Relaxed structures from a DFT study of interstitial F at the 30° Shockley partial in Si (Fd-3m)

They can include metastable forms and reference structures, such as a clean host or a free molecule. Learned potentials proposed many of the starting structures, and made any amorphous part.

The defect in the dipole's cell (FSi576, net moment 1 μB), relaxed in r2SCAN:
577
Lattice="20.5541 -18.8822 0.9265 19.5229 18.8822 -0.7957 0 0 15.3992" pbc="T T T"
Si 11.991 9.031 -0.32
Si 27.569 9.821 -0.261
Si 16.5 5.889 -0.152
Si 25.386 6.667 -0.17
Si 25.364 9.016 -0.182
Si 14.231 9.813 -0.205
Si 14.255 12.182 -0.187
Si 16.551 3.532 -0.084
Si 23.231 3.527 -0.066
Si 23.175 5.88 -0.122
Si 18.726 6.667 -0.123
Si 18.706 9.024 -0.14
Si 20.93 9.805 -0.135
Si 20.939 12.162 -0.108
Si 23.159 12.947 -0.133
Si 16.499 12.953 -0.121
Si 23.194 15.304 -0.069
Si 21.022 2.739 -0.043
Si 16.558 15.312 -0.049
Si 18.801 16.104 -0.024
Si 12.38 -0.412 0.14
Si 18.916 -0.398 0.084
Si 14.552 0.389 0.068
Si 21.122 0.385 0.065
Si 12.422 -2.78 0.266
Si 25.763 -2.747 0.254
Si 28.08 -6.67 0.402
Si 10.289 -6.037 0.436
Si 10.284 -3.728 0.436
Si 30.317 -3.466 0.441
Si 30.31 -5.848 0.502
Si 8.049 -6.729 0.556
Si 5.878 -2.774 0.669
Si 32.582 -2.739 0.813
Si 5.952 -0.393 0.845
Si 3.788 0.409 0.936
Si 32.513 -0.375 0.992
Si 39.561 -0.411 1.064
Si 37.373 0.397 1.116
Si 4.064 2.763 1.159
Si 6.333 3.529 1.241
Si 6.377 5.894 1.317
Si 33.118 3.602 1.439
Si 33.134 5.942 1.482
Si 8.626 6.647 1.517
Si 28.705 6.709 1.616
Si 28.69 9.049 1.634
Si 10.875 9.842 1.578
Si 9.186 -0.625 1.715
Si 10.95 2.694 1.679
Si 30.914 2.848 1.69
Si 13.136 5.88 1.679
Si 26.508 5.89 1.744
Si 15.356 9.032 1.733
Si 13.174 3.516 1.761
Si 26.555 3.537 1.798
Si 19.844 5.88 1.811
Si 15.367 6.669 1.757
Si 22.061 6.662 1.803
Si 22.038 9.015 1.787
Si 17.589 9.809 1.781
Si 24.255 9.797 1.751
Si 24.254 12.146 1.774
Si 17.605 12.169 1.807
Si 19.836 12.952 1.825
Si 24.485 0.387 1.946
Si 17.681 2.743 1.863
Si 24.355 2.741 1.859
Si 19.899 3.525 1.87
Si 19.887 15.31 1.895
Si 22.113 16.105 1.879
Si 15.598 -0.401 2.042
Si 22.278 -0.401 1.981
Si 28.834 -0.374 1.977
Si 11.246 0.367 2.037
Si 17.803 0.391 2.005
Si 17.967 -16.116 2.092
Si 20.191 -15.318 2.074
Si 20.241 -12.961 2.149
Si 20.18 -3.536 2.114
Si 15.726 -2.755 2.128
Si 22.398 -2.754 2.119
Si 15.822 -12.158 2.203
Si 22.471 -12.178 2.165
Si 15.822 -9.809 2.23
Si 22.487 -9.819 2.196
Si 18.038 -9.026 2.192
Si 24.719 -9.041 2.243
Si 18.016 -6.673 2.18
Si 24.708 -6.679 2.223
Si 13.571 -5.907 2.243
Si 20.233 -5.89 2.17
Si 13.528 -3.554 2.192
Si 26.903 -3.528 2.221
Si 11.388 -9.068 2.35
Si 26.939 -5.891 2.301
Si 9.17 -2.885 2.327
Si 29.127 -2.705 2.301
Si 29.2 -9.852 2.401
Si 11.376 -6.73 2.371
Si 31.445 -6.658 2.46
Si 6.943 -5.958 2.499
Si 6.962 -3.619 2.544
Si 30.863 0.625 2.461
Si 33.692 -5.892 2.65
Si 33.74 -3.522 2.729
Si 7.256 0.365 2.694
Si 36.005 -2.767 2.803
Si 2.721 -0.409 2.855
Si 0.532 0.399 2.905
Si 36.222 -0.407 2.992
Si 34.038 0.411 3.048
Si 7.478 2.705 3.148
Si 34.197 2.762 3.324
Si 32.029 6.715 3.428
Si 9.748 3.433 3.535
Si 9.753 5.824 3.476
Si 11.992 9.031 3.53
Si 29.797 3.715 3.57
Si 29.789 6.024 3.556
Si 11.988 6.649 3.577
Si 14.229 9.819 3.644
Si 27.583 9.808 3.586
Si 14.318 2.736 3.728
Si 27.657 2.764 3.729
Si 16.495 5.884 3.699
Si 23.184 5.88 3.725
Si 18.721 6.665 3.727
Si 25.395 6.671 3.675
Si 18.706 9.023 3.708
Si 25.369 9.021 3.666
Si 20.931 9.806 3.714
Si 14.247 12.19 3.664
Si 20.945 12.164 3.739
Si 23.168 12.949 3.714
Si 16.491 12.959 3.731
Si 21.029 2.741 3.804
Si 16.544 3.526 3.767
Si 23.237 3.526 3.78
Si 16.545 15.32 3.805
Si 23.216 15.307 3.776
Si 18.784 16.107 3.831
Si 18.957 -0.396 3.921
Si 25.519 -0.403 3.926
Si 14.439 0.386 3.949
Si 21.162 0.387 3.902
Si 27.691 0.396 3.867
Si 21.277 -16.116 3.991
Si 16.88 -15.311 4.038
Si 23.518 -15.321 4.017
Si 19.057 -2.75 4.028
Si 12.227 -0.43 4.046
Si 16.917 -12.956 4.11
Si 23.576 -12.962 4.093
Si 19.137 -12.171 4.082
Si 19.145 -9.814 4.114
Si 21.369 -9.033 4.117
Si 21.35 -6.677 4.104
Si 16.903 -5.892 4.105
Si 23.575 -5.899 4.132
Si 16.849 -3.54 4.053
Si 23.524 -3.543 4.068
Si 12.416 -2.776 4.123
Si 25.744 -2.75 4.109
Si 25.818 -12.187 4.159
Si 12.509 -9.835 4.246
Si 25.843 -9.82 4.182
Si 14.714 -9.029 4.165
Si 14.693 -6.68 4.156
Si 28.084 -9.04 4.299
Si 28.091 -6.66 4.252
Si 10.245 -5.917 4.293
Si 30.329 -5.838 4.349
Si 10.226 -3.556 4.299
Si 30.34 -3.448 4.287
Si 8.046 -6.728 4.407
Si 5.919 -2.794 4.511
Si 6.134 -0.432 4.633
Si 32.623 -2.721 4.65
Si 3.927 0.391 4.739
Si 39.468 -0.405 4.931
Si 30.92 0.627 4.851
Si 32.992 -0.391 5.001
Si 37.262 0.402 4.989
Si 4.084 2.755 4.998
Si 6.347 3.52 5.074
Si 6.386 5.888 5.158
Si 33.134 3.624 5.264
Si 33.14 5.957 5.332
Si 30.929 2.892 5.421
Si 8.631 6.646 5.362
Si 10.874 9.843 5.428
Si 10.923 2.679 5.544
Si 13.127 5.869 5.532
Si 28.696 6.725 5.516
Si 28.687 9.06 5.509
Si 13.159 3.501 5.616
Si 26.543 3.546 5.649
Si 26.5 5.898 5.601
Si 15.361 6.662 5.606
Si 22.063 6.662 5.648
Si 15.354 9.027 5.579
Si 22.038 9.015 5.635
Si 17.588 9.806 5.628
Si 24.254 9.795 5.6
Si 24.25 12.144 5.628
Si 28.958 -0.364 5.736
Si 17.685 2.745 5.709
Si 24.345 2.744 5.717
Si 19.902 3.526 5.717
Si 19.846 5.881 5.658
Si 17.608 12.167 5.65
Si 19.839 12.952 5.669
Si 19.894 15.311 5.735
Si 22.122 16.107 5.718
Si 15.632 -0.401 5.847
Si 17.828 0.392 5.825
Si 24.438 0.39 5.844
Si 20.178 -15.32 5.928
Si 22.243 -0.403 5.861
Si 17.948 -16.117 5.951
Si 20.234 -12.962 6.001
Si 22.464 -12.175 6.018
Si 22.486 -9.815 6.046
Si 18.039 -9.024 6.044
Si 18.014 -6.672 6.034
Si 20.231 -5.891 6.023
Si 13.534 -3.556 6.041
Si 20.175 -3.537 5.967
Si 15.731 -2.755 5.97
Si 22.391 -2.755 5.974
Si 11.091 0.348 5.987
Si 15.828 -12.152 6.05
Si 15.824 -9.804 6.081
Si 24.72 -9.035 6.095
Si 24.713 -6.672 6.072
Si 13.576 -5.909 6.085
Si 26.947 -5.882 6.148
Si 26.915 -3.515 6.068
Si 29.151 -2.697 6.142
Si 29.201 -9.853 6.25
Si 11.388 -9.068 6.176
Si 11.379 -6.732 6.173
Si 31.444 -6.655 6.315
Si 9.145 -2.876 6.305
Si 6.937 -5.962 6.354
Si 6.944 -3.624 6.423
Si 33.689 -5.894 6.512
Si 33.726 -3.524 6.593
Si 2.769 -0.405 6.642
Si 7.094 0.393 6.646
Si 35.992 -2.765 6.667
Si 0.572 0.4 6.702
Si 36.159 -0.402 6.92
Si 9.143 -0.623 6.959
Si 33.959 0.42 7.022
Si 7.449 2.723 7.018
Si 34.162 2.781 7.169
Si 9.746 5.83 7.33
Si 32.029 6.721 7.279
Si 9.733 3.442 7.391
Si 29.844 3.567 7.411
Si 29.826 5.921 7.402
Si 11.984 6.65 7.427
Si 11.992 9.03 7.379
Si 27.567 9.824 7.44
Si 16.5 5.889 7.547
Si 25.383 6.67 7.53
Si 25.362 9.019 7.518
Si 14.232 9.811 7.493
Si 14.257 12.179 7.51
Si 14.332 2.736 7.574
Si 27.658 2.767 7.57
Si 16.552 3.532 7.615
Si 23.227 3.529 7.634
Si 23.173 5.882 7.578
Si 18.726 6.667 7.576
Si 18.707 9.024 7.558
Si 20.931 9.805 7.564
Si 20.939 12.163 7.589
Si 23.159 12.947 7.565
Si 16.501 12.952 7.577
Si 16.559 15.311 7.647
Si 23.194 15.304 7.629
Si 25.624 -0.397 7.745
Si 27.832 0.419 7.662
Si 21.019 2.74 7.656
Si 18.802 16.105 7.675
Si 21.286 -16.117 7.833
Si 12.38 -0.412 7.84
Si 18.913 -0.398 7.784
Si 14.552 0.389 7.768
Si 21.116 0.386 7.766
Si 16.861 -15.316 7.897
Si 23.528 -15.325 7.856
Si 23.581 -12.965 7.936
Si 19.132 -12.174 7.935
Si 16.84 -3.537 7.905
Si 23.531 -3.536 7.916
Si 19.048 -2.751 7.88
Si 16.91 -12.958 7.963
Si 25.823 -12.194 8.003
Si 19.146 -9.816 7.964
Si 25.845 -9.825 8.029
Si 14.708 -9.032 8.016
Si 21.37 -9.032 7.968
Si 14.683 -6.683 8.009
Si 21.354 -6.675 7.953
Si 16.893 -5.891 7.958
Si 23.581 -5.894 7.981
Si 12.423 -2.779 7.966
Si 25.757 -2.747 7.956
Si 12.494 -9.816 8.099
Si 28.083 -9.042 8.147
Si 28.087 -6.661 8.103
Si 10.289 -6.037 8.136
Si 10.285 -3.728 8.136
Si 30.328 -3.446 8.147
Si 30.323 -5.837 8.203
Si 8.048 -6.727 8.256
Si 5.878 -2.775 8.367
Si 32.599 -2.715 8.52
Si 5.951 -0.394 8.539
Si 3.785 0.409 8.627
Si 39.559 -0.41 8.754
Si 37.372 0.397 8.803
Si 4.063 2.763 8.857
Si 6.332 3.529 8.939
Si 32.819 -0.372 8.954
Si 6.377 5.894 9.016
Si 33.116 3.608 9.136
Si 33.135 5.947 9.183
Si 8.626 6.647 9.216
Si 28.698 6.723 9.324
Si 28.687 9.059 9.339
Si 10.876 9.84 9.276
Si 9.185 -0.625 9.414
Si 10.95 2.693 9.379
Si 30.907 2.879 9.366
Si 13.136 5.879 9.378
Si 26.504 5.897 9.445
Si 15.357 9.03 9.431
Si 13.174 3.516 9.461
Si 26.548 3.545 9.5
Si 19.843 5.881 9.511
Si 15.368 6.668 9.456
Si 22.061 6.663 9.503
Si 22.038 9.016 9.487
Si 17.59 9.808 9.479
Si 24.254 9.798 9.452
Si 24.254 12.147 9.473
Si 17.607 12.167 9.505
Si 19.837 12.951 9.524
Si 17.681 2.744 9.564
Si 24.35 2.744 9.56
Si 19.898 3.526 9.571
Si 19.888 15.308 9.593
Si 22.114 16.105 9.578
Si 15.597 -0.4 9.743
Si 22.268 -0.401 9.683
Si 28.832 -0.374 9.656
Si 11.245 0.367 9.736
Si 17.803 0.392 9.707
Si 24.471 0.39 9.65
Si 17.967 -16.117 9.791
Si 20.191 -15.319 9.773
Si 20.241 -12.962 9.848
Si 20.178 -3.536 9.814
Si 15.726 -2.754 9.829
Si 22.395 -2.754 9.82
Si 15.822 -12.157 9.904
Si 22.47 -12.178 9.865
Si 15.822 -9.808 9.93
Si 22.487 -9.819 9.895
Si 18.038 -9.026 9.892
Si 24.72 -9.04 9.943
Si 18.015 -6.673 9.879
Si 24.709 -6.678 9.922
Si 13.571 -5.906 9.943
Si 20.232 -5.89 9.87
Si 13.528 -3.553 9.892
Si 26.903 -3.526 9.921
Si 26.94 -5.889 10.001
Si 9.17 -2.885 10.027
Si 29.127 -2.702 10.003
Si 30.898 0.617 9.96
Si 29.201 -9.852 10.1
Si 11.388 -9.065 10.053
Si 11.376 -6.728 10.073
Si 31.45 -6.659 10.161
Si 6.942 -5.958 10.201
Si 6.961 -3.619 10.244
Si 33.7 -5.904 10.353
Si 33.746 -3.539 10.429
Si 7.253 0.364 10.391
Si 36.015 -2.775 10.505
Si 2.726 -0.409 10.549
Si 0.54 0.399 10.596
Si 36.299 -0.421 10.716
Si 34.136 0.382 10.796
Si 7.476 2.705 10.847
Si 34.204 2.759 11.007
Si 32.03 6.711 11.13
Si 9.747 3.432 11.234
Si 9.752 5.824 11.175
Si 11.992 9.029 11.23
Si 29.797 3.711 11.263
Si 29.79 6.02 11.255
Si 11.988 6.648 11.276
Si 14.231 9.812 11.344
Si 27.582 9.809 11.293
Si 14.318 2.736 11.428
Si 27.656 2.765 11.423
Si 16.494 5.884 11.399
Si 23.183 5.881 11.427
Si 18.721 6.665 11.428
Si 25.394 6.673 11.378
Si 18.706 9.023 11.408
Si 25.368 9.023 11.367
Si 20.931 9.806 11.414
Si 14.252 12.181 11.365
Si 20.945 12.164 11.439
Si 23.168 12.949 11.414
Si 16.495 12.952 11.432
Si 21.029 2.741 11.505
Si 16.544 3.526 11.468
Si 23.237 3.527 11.483
Si 16.549 15.311 11.507
Si 23.216 15.307 11.476
Si 18.79 16.104 11.531
Si 18.957 -0.396 11.623
Si 25.525 -0.4 11.619
Si 14.439 0.386 11.649
Si 21.162 0.388 11.606
Si 27.697 0.398 11.552
Si 21.279 -16.115 11.69
Si 16.885 -15.315 11.74
Si 23.519 -15.321 11.716
Si 19.057 -2.75 11.729
Si 12.226 -0.429 11.746
Si 16.919 -12.959 11.81
Si 23.577 -12.962 11.792
Si 19.138 -12.172 11.783
Si 19.146 -9.815 11.813
Si 21.369 -9.034 11.817
Si 21.35 -6.677 11.803
Si 16.903 -5.892 11.806
Si 23.575 -5.899 11.831
Si 16.849 -3.54 11.753
Si 23.525 -3.542 11.767
Si 12.415 -2.775 11.823
Si 25.744 -2.748 11.808
Si 25.819 -12.187 11.858
Si 12.51 -9.839 11.948
Si 25.844 -9.82 11.881
Si 14.714 -9.03 11.865
Si 14.693 -6.681 11.856
Si 28.085 -9.039 11.998
Si 28.094 -6.659 11.951
Si 10.245 -5.916 11.994
Si 30.333 -5.838 12.047
Si 10.225 -3.555 11.999
Si 30.348 -3.448 11.987
Si 8.046 -6.727 12.11
Si 5.919 -2.793 12.211
Si 32.635 -2.724 12.347
Si 6.133 -0.431 12.333
Si 3.926 0.391 12.439
Si 30.956 0.595 12.407
Si 39.51 -0.41 12.636
Si 33.026 -0.395 12.704
Si 37.325 0.397 12.693
Si 4.084 2.755 12.698
Si 6.346 3.519 12.773
Si 6.385 5.887 12.858
Si 33.137 3.597 12.959
Si 33.143 5.938 13.03
Si 30.938 2.841 13.087
Si 8.631 6.645 13.061
Si 10.874 9.842 13.126
Si 10.922 2.68 13.244
Si 13.126 5.869 13.232
Si 28.702 6.712 13.22
Si 28.69 9.051 13.212
Si 13.158 3.501 13.315
Si 26.549 3.543 13.349
Si 26.503 5.895 13.301
Si 15.361 6.662 13.308
Si 22.063 6.662 13.349
Si 15.354 9.026 13.282
Si 22.037 9.015 13.336
Si 17.589 9.805 13.33
Si 24.253 9.795 13.302
Si 24.25 12.144 13.328
Si 29 -0.358 13.39
Si 17.685 2.745 13.41
Si 24.35 2.742 13.417
Si 19.902 3.526 13.418
Si 19.846 5.881 13.359
Si 17.61 12.164 13.354
Si 19.84 12.95 13.371
Si 19.895 15.308 13.437
Si 22.123 16.106 13.419
Si 15.632 -0.401 13.547
Si 17.828 0.392 13.527
Si 24.454 0.388 13.545
Si 20.185 -15.318 13.63
Si 22.254 -0.402 13.562
Si 17.958 -16.116 13.65
Si 20.238 -12.96 13.701
Si 15.827 -12.158 13.75
Si 22.467 -12.174 13.717
Si 22.487 -9.814 13.746
Si 18.039 -9.026 13.743
Si 18.014 -6.673 13.733
Si 20.231 -5.891 13.722
Si 13.534 -3.557 13.741
Si 20.176 -3.537 13.666
Si 15.731 -2.755 13.67
Si 22.393 -2.755 13.673
Si 11.09 0.348 13.687
Si 15.824 -9.809 13.78
Si 24.721 -9.035 13.794
Si 24.714 -6.671 13.77
Si 13.576 -5.91 13.785
Si 26.948 -5.881 13.845
Si 26.92 -3.513 13.763
Si 29.155 -2.691 13.834
Si 29.201 -9.854 13.949
Si 11.389 -9.071 13.876
Si 11.379 -6.734 13.873
Si 31.443 -6.657 14.015
Si 9.144 -2.875 14.005
Si 6.936 -5.96 14.056
Si 6.943 -3.623 14.123
Si 33.691 -5.9 14.209
Si 33.727 -3.534 14.292
Si 7.092 0.393 14.347
Si 35.995 -2.771 14.365
Si 2.779 -0.406 14.35
Si 0.586 0.398 14.413
Si 36.214 -0.412 14.608
Si 9.142 -0.622 14.66
Si 34.037 0.408 14.719
Si 7.448 2.724 14.718
Si 34.172 2.773 14.873
Si 9.745 5.83 15.029
Si 32.031 6.71 14.974
Si 9.732 3.442 15.091
Si 29.865 3.516 15.104
Si 29.838 5.884 15.099
Si 11.984 6.65 15.127
F 31.258 -0.141 15.256
Si 27.877 0.414 15.345
Si 14.331 2.736 15.274
Si 27.667 2.757 15.268
Si 25.657 -0.395 15.443
Si 21.29 -16.117 15.534
Si 16.865 -15.314 15.595
Si 23.529 -15.325 15.557
Si 23.581 -12.966 15.636
Si 19.135 -12.172 15.634
Si 16.841 -3.538 15.605
Si 23.536 -3.535 15.614
Si 19.049 -2.752 15.58
Si 16.914 -12.957 15.663
Si 25.823 -12.196 15.703
Si 19.148 -9.815 15.663
Si 25.842 -9.828 15.729
Si 14.707 -9.035 15.715
Si 21.371 -9.031 15.668
Si 14.682 -6.685 15.708
Si 21.356 -6.674 15.652
Si 16.893 -5.892 15.657
Si 23.583 -5.893 15.68
Si 12.494 -9.825 15.796
Si 28.079 -9.047 15.846
